Relaxed structures: Fm-3m Al(110) on P-31m Ta2N(10-10)

9 cells of Al(110) on 4 of Ta2N(10-10), with [1-1-2] along [0001]; the film is strained by +2.2% and +1.1% in the plane and −1.0% along its normal. The learned potential PET-MAD placed the film on the substrate, for up to three pairs of terminations. DFT then relaxed up to 6 Å on each side of the interface, with the rest of the substrate held and the rest of the film rigid, and the same atoms of each slab alone.

The interface (Al81N36Ta72), relaxed in r2SCAN+rVV10:
189
Lattice="4.9232 0 0 0 21.1165 0 0 0 38.4" pbc="T T F"
N 2.459 2.641 6.733
N 2.459 7.92 6.733
N 2.459 13.199 6.733
N 2.459 18.478 6.733
Ta 3.489 0.927 6.887
Ta 1.423 4.347 6.879
Ta 3.489 6.206 6.887
Ta 1.423 9.627 6.879
Ta 3.489 11.485 6.887
Ta 1.423 14.906 6.879
Ta 3.489 16.764 6.887
Ta 1.423 20.185 6.879
N 0 0.001 8.192
N 0 5.28 8.192
N 0 10.559 8.192
N 0 15.838 8.192
Ta 1.209 1.736 8.262
Ta 3.714 3.539 8.259
Ta 1.209 7.015 8.262
Ta 3.714 8.819 8.259
Ta 1.209 12.294 8.262
Ta 3.714 14.098 8.259
Ta 1.209 17.573 8.262
Ta 3.714 19.377 8.259
Ta 3.705 0.862 9.791
N 2.462 2.643 9.785
Ta 1.208 4.417 9.791
Ta 3.705 6.142 9.791
N 2.462 7.922 9.785
Ta 1.208 9.696 9.791
Ta 3.705 11.421 9.791
N 2.462 13.201 9.785
Ta 1.208 14.975 9.791
Ta 3.705 16.7 9.791
N 2.462 18.48 9.785
Ta 1.208 20.254 9.791
N 2.462 -0.002 11.315
Ta 1.22 1.767 11.319
Ta 3.703 3.51 11.317
N 2.462 5.278 11.315
Ta 1.22 7.046 11.319
Ta 3.703 8.789 11.317
N 2.462 10.557 11.315
Ta 1.22 12.325 11.319
Ta 3.703 14.068 11.317
N 2.462 15.836 11.315
Ta 1.22 17.604 11.319
Ta 3.703 19.347 11.317
Ta 3.71 0.88 12.84
N 0 2.64 12.84
Ta 1.213 4.399 12.84
Ta 3.71 6.159 12.84
N 0 7.919 12.84
Ta 1.213 9.678 12.84
Ta 3.71 11.438 12.84
N 0 13.198 12.84
Ta 1.213 14.958 12.84
Ta 3.71 16.717 12.84
N 0 18.477 12.84
Ta 1.213 20.237 12.84
N 2.465 0.005 14.375
Ta 1.221 1.763 14.373
Ta 3.716 3.515 14.372
N 2.471 5.278 14.367
Ta 1.223 7.038 14.363
Ta 3.715 8.795 14.355
N 2.465 10.558 14.354
Ta 1.215 12.319 14.355
Ta 3.705 14.077 14.36
N 2.451 15.839 14.367
Ta 1.209 17.605 14.374
Ta 3.699 19.357 14.367
Ta 3.715 0.878 15.913
N 2.478 2.644 15.897
Ta 1.237 4.403 15.901
Ta 3.729 6.151 15.891
N 2.481 7.91 15.872
Ta 1.238 9.674 15.881
Ta 3.716 11.425 15.878
N 2.455 13.188 15.867
Ta 1.209 14.964 15.899
Ta 3.697 16.713 15.889
N 2.436 18.466 15.901
Ta 1.215 20.246 15.905
Ta 1.211 1.758 17.411
Ta 3.755 3.524 17.423
N 0.033 5.286 17.423
Ta 1.229 7.039 17.396
Ta 3.761 8.801 17.371
N 0.023 10.539 17.4
Ta 1.2 12.291 17.375
Ta 3.726 14.046 17.375
N 4.901 15.824 17.435
Ta 3.729 19.368 17.387
N 4.918 0.013 17.463
Ta 1.16 17.601 17.465
N 2.488 2.662 18.918
Ta 1.339 4.474 18.933
Ta 3.701 6.188 18.9
N 2.517 7.933 18.917
Ta 1.332 9.686 18.892
Ta 3.664 11.404 18.881
N 2.462 13.155 18.895
Ta 1.232 14.883 18.905
Ta 3.493 16.628 18.859
N 2.461 18.486 18.854
Ta 1.288 20.233 18.926
Ta 3.649 0.882 18.99
Al 1.069 2.01 20.241
Al 3.891 8.883 20.19
Al 1.203 12.145 20.207
Al 3.726 14.105 20.196
Al 3.85 19.07 20.189
Al 3.85 3.809 20.289
Al 1.287 7.049 20.289
Al 0.582 16.843 20.607
Al 2.413 21.033 21.18
Al 3.945 6.372 21.646
Al 3.824 11.601 21.672
Al 3.004 16.691 21.713
Al 4.853 0.047 21.819
Al 1.413 4.518 21.795
Al 1.597 9.739 21.767
Al 1.033 14.237 21.831
Al 1.332 18.844 22.059
Al 3.141 2.181 22.182
Al 4.146 8.77 22.787
Al 3.453 14.352 22.833
Al 1.717 7.142 23.132
Al 3.817 18.847 23.322
Al 0.624 2.279 23.414
Al 3.844 4.496 23.429
Al 0.474 16.416 23.402
Al 2.17 21.074 23.668
Al 0.179 10.923 24.006
Al 2.44 12.23 23.961
Al 1.355 4.682 24.78
Al 4.465 6.942 24.797
Al 2.709 9.491 24.809
Al 0.005 13.701 24.801
Al 2.985 16.389 24.787
Al 1.339 18.685 24.846
Al 2.998 2.299 24.912
Al 4.63 21.06 24.853
Al 0.506 2.279 26.258
Al 3.788 4.625 26.258
Al 2.147 6.971 26.258
Al 0.506 9.317 26.258
Al 3.788 11.664 26.258
Al 2.147 14.01 26.258
Al 0.506 16.356 26.258
Al 3.788 18.702 26.258
Al 2.147 21.049 26.258
Al 2.967 2.279 27.678
Al 1.326 4.625 27.678
Al 4.608 6.972 27.678
Al 2.967 9.318 27.678
Al 1.326 11.664 27.678
Al 4.608 14.011 27.678
Al 2.967 16.357 27.678
Al 1.326 18.703 27.678
Al 4.608 21.049 27.678
Al 0.507 2.279 29.027
Al 3.789 4.625 29.027
Al 2.148 6.971 29.027
Al 0.507 9.318 29.027
Al 3.789 11.664 29.027
Al 2.148 14.01 29.027
Al 0.507 16.357 29.027
Al 3.789 18.703 29.027
Al 2.148 21.049 29.027
Al 2.963 2.286 30.495
Al 1.322 4.632 30.495
Al 4.604 6.978 30.495
Al 2.963 9.325 30.495
Al 1.322 11.671 30.495
Al 4.604 14.017 30.495
Al 2.963 16.363 30.495
Al 1.322 18.71 30.495
Al 4.604 21.056 30.495
Al 0.502 2.286 31.772
Al 3.784 4.632 31.772
Al 2.143 6.978 31.772
Al 0.502 9.325 31.772
Al 3.784 11.671 31.772
Al 2.143 14.017 31.772
Al 0.502 16.363 31.772
Al 3.784 18.71 31.772
Al 2.143 21.056 31.772

The strained slab of Fm-3m Al(110) alone (Al81), relaxed in r2SCAN+rVV10:
81
Lattice="4.9232 0 0 0 21.1165 0 0 0 25.6" pbc="T T F"
Al 0.553 2.266 7.182
Al 3.836 4.612 7.182
Al 2.195 6.958 7.182
Al 0.553 9.304 7.182
Al 3.836 11.651 7.182
Al 2.195 13.997 7.182
Al 0.553 16.343 7.182
Al 3.835 18.69 7.182
Al 2.194 21.036 7.182
Al 3.015 2.266 8.502
Al 1.374 4.612 8.502
Al 4.656 6.959 8.502
Al 3.015 9.305 8.502
Al 1.374 11.651 8.502
Al 4.656 13.998 8.502
Al 3.015 16.344 8.502
Al 1.374 18.69 8.502
Al 4.656 21.037 8.502
Al 0.553 2.267 9.966
Al 3.835 4.613 9.966
Al 2.194 6.96 9.966
Al 0.553 9.306 9.966
Al 3.835 11.652 9.966
Al 2.194 13.998 9.966
Al 0.553 16.345 9.966
Al 3.835 18.691 9.966
Al 2.194 21.037 9.966
Al 3.014 2.268 11.352
Al 1.373 4.615 11.352
Al 4.655 6.961 11.352
Al 3.014 9.307 11.352
Al 1.373 11.654 11.352
Al 4.655 14 11.352
Al 3.014 16.346 11.352
Al 1.373 18.692 11.352
Al 4.655 21.039 11.352
Al 0.551 2.27 12.795
Al 3.833 4.616 12.795
Al 2.192 6.963 12.795
Al 0.551 9.309 12.795
Al 3.833 11.655 12.795
Al 2.192 14.002 12.795
Al 0.551 16.348 12.795
Al 3.833 18.694 12.795
Al 2.192 21.04 12.795
Al 3.013 2.271 14.216
Al 1.371 4.617 14.216
Al 4.654 6.963 14.216
Al 3.013 9.31 14.216
Al 1.371 11.656 14.216
Al 4.654 14.002 14.216
Al 3.013 16.349 14.216
Al 1.371 18.695 14.216
Al 4.654 21.041 14.216
Al 0.552 2.271 15.564
Al 3.835 4.617 15.564
Al 2.194 6.963 15.564
Al 0.552 9.309 15.564
Al 3.835 11.656 15.564
Al 2.194 14.002 15.564
Al 0.552 16.348 15.564
Al 3.835 18.695 15.564
Al 2.194 21.041 15.564
Al 3.009 2.277 17.032
Al 1.368 4.624 17.032
Al 4.65 6.97 17.032
Al 3.009 9.316 17.032
Al 1.368 11.663 17.032
Al 4.65 14.009 17.032
Al 3.009 16.355 17.032
Al 1.368 18.701 17.032
Al 4.65 21.048 17.032
Al 0.547 2.277 18.309
Al 3.829 4.624 18.309
Al 2.188 6.97 18.309
Al 0.547 9.316 18.309
Al 3.829 11.662 18.309
Al 2.188 14.009 18.309
Al 0.547 16.355 18.309
Al 3.829 18.701 18.309
Al 2.188 21.048 18.309
